Relaxed surfaces of ZrCeC2 (R-3m)

Miller indices refer to the conventional cell with roughly a = 3.5 Å, c = 17.0 Å. A slab's termination, or an adsorbate's site, needn't be the most stable one. Unless it was free, the lattice is the bulk crystal's, which may come from another functional.

A (10-14) slab (8 C, 4 Ce and 4 Zr atoms), relaxed in r2SCAN:
16
Lattice="3.4696 0 0 0 7.0664 0 0 0 23.1398" pbc="T T F"
Ce 1.735 1.776 7.762
C 0 3.673 7.975
Zr 1.735 5.369 8.048
C 0 7.04 8.019
C 1.735 5.431 10.245
Zr 0 0.037 10.315
C 1.735 1.678 10.333
Ce 0 3.5 10.361
C 0 0.026 12.807
Zr 1.735 1.667 12.825
Ce 1.735 5.27 12.779
C 0 3.339 12.895
C 1.735 1.73 15.121
Zr 0 3.4 15.091
C 1.735 5.097 15.164
Ce 0 6.994 15.377

A (10-14) slab with F added as an adsorbate (16 C, 8 Ce, 1 F and 8 Zr atoms), relaxed in r2SCAN with the first 16 atoms held:
33
Lattice="6.9392 0 0 0 7.0664 0 0 0 23.1398" pbc="T T F"
Ce 1.735 1.776 6.512
Ce 5.204 1.776 6.512
C 0 3.673 6.725
C 3.47 3.673 6.725
Zr 1.735 5.369 6.798
Zr 5.204 5.369 6.798
C 0 7.04 6.769
C 3.47 7.04 6.769
C 1.735 5.431 8.995
C 5.204 5.431 8.995
Zr 0 0.037 9.065
Zr 3.47 0.037 9.065
C 1.735 1.678 9.083
C 5.204 1.678 9.083
Ce 0 3.5 9.111
Ce 3.47 3.5 9.111
C 3.477 0.017 11.488
C 6.932 0.017 11.488
Ce 5.204 5.284 11.527
Zr 1.735 1.649 11.599
Zr 5.204 1.645 11.564
C 0.024 3.329 11.633
C 3.446 3.329 11.633
Ce 1.735 5.294 11.579
C 5.204 1.792 13.804
Zr 3.483 3.375 13.838
Zr 6.926 3.375 13.838
C 5.204 5.016 13.84
C 1.735 1.704 13.9
C 1.735 5.128 13.969
Ce 3.527 6.97 14.309
Ce 6.881 6.97 14.309
F 5.204 6.969 15.948

A (10-14) slab with F added as an adsorbate (16 C, 8 Ce, 1 F and 8 Zr atoms), relaxed in r2SCAN with the first 16 atoms held:
33
Lattice="6.9392 0 0 0 7.0664 0 0 0 23.1398" pbc="T T F"
Ce 1.735 1.776 6.512
Ce 5.204 1.776 6.512
C 0 3.673 6.725
C 3.47 3.673 6.725
Zr 1.735 5.369 6.798
Zr 5.204 5.369 6.798
C 0 7.04 6.769
C 3.47 7.04 6.769
C 1.735 5.431 8.995
C 5.204 5.431 8.995
Zr 0 0.037 9.065
Zr 3.47 0.037 9.065
C 1.735 1.678 9.083
C 5.204 1.678 9.083
Ce 0 3.5 9.111
Ce 3.47 3.5 9.111
C 0 0.071 11.503
C 3.47 7.045 11.472
Zr 1.707 1.679 11.558
Zr 5.232 1.679 11.558
C 0 3.342 11.629
C 3.47 3.372 11.629
Ce 1.707 5.289 11.572
Ce 5.232 5.289 11.572
C 1.858 1.612 13.782
C 5.081 1.612 13.782
Zr 3.47 3.357 13.832
Zr 0 3.469 14.019
C 1.719 5.018 13.954
C 5.22 5.018 13.954
Ce 3.47 6.96 14.113
Ce 0 0.132 14.289
F 0 2.19 15.71

A (10-14) slab with F added as an adsorbate (16 C, 8 Ce, 1 F and 8 Zr atoms), relaxed in r2SCAN with the first 16 atoms held:
33
Lattice="6.9392 0 0 0 7.0664 0 0 0 23.1398" pbc="T T F"
Ce 1.735 1.776 6.512
Ce 5.204 1.776 6.512
C 0 3.673 6.725
C 3.47 3.673 6.725
Zr 1.735 5.369 6.798
Zr 5.204 5.369 6.798
C 0 7.04 6.769
C 3.47 7.04 6.769
C 1.735 5.431 8.995
C 5.204 5.431 8.995
Zr 0 0.037 9.065
Zr 3.47 0.037 9.065
C 1.735 1.678 9.083
C 5.204 1.678 9.083
Ce 0 3.5 9.111
Ce 3.47 3.5 9.111
C 0 0.034 11.512
C 3.47 0.007 11.499
Ce 1.755 5.251 11.52
Ce 5.185 5.251 11.52
Zr 1.758 1.65 11.595
Zr 5.182 1.65 11.595
C 0 3.327 11.634
C 3.47 3.311 11.637
Zr 0 3.418 13.821
C 1.613 5.262 13.821
C 5.326 5.262 13.821
C 1.734 1.815 13.887
C 5.205 1.815 13.887
Zr 3.47 3.309 13.986
Ce 0 7.022 14.12
Ce 3.47 6.756 14.305
F 3.47 4.567 15.684
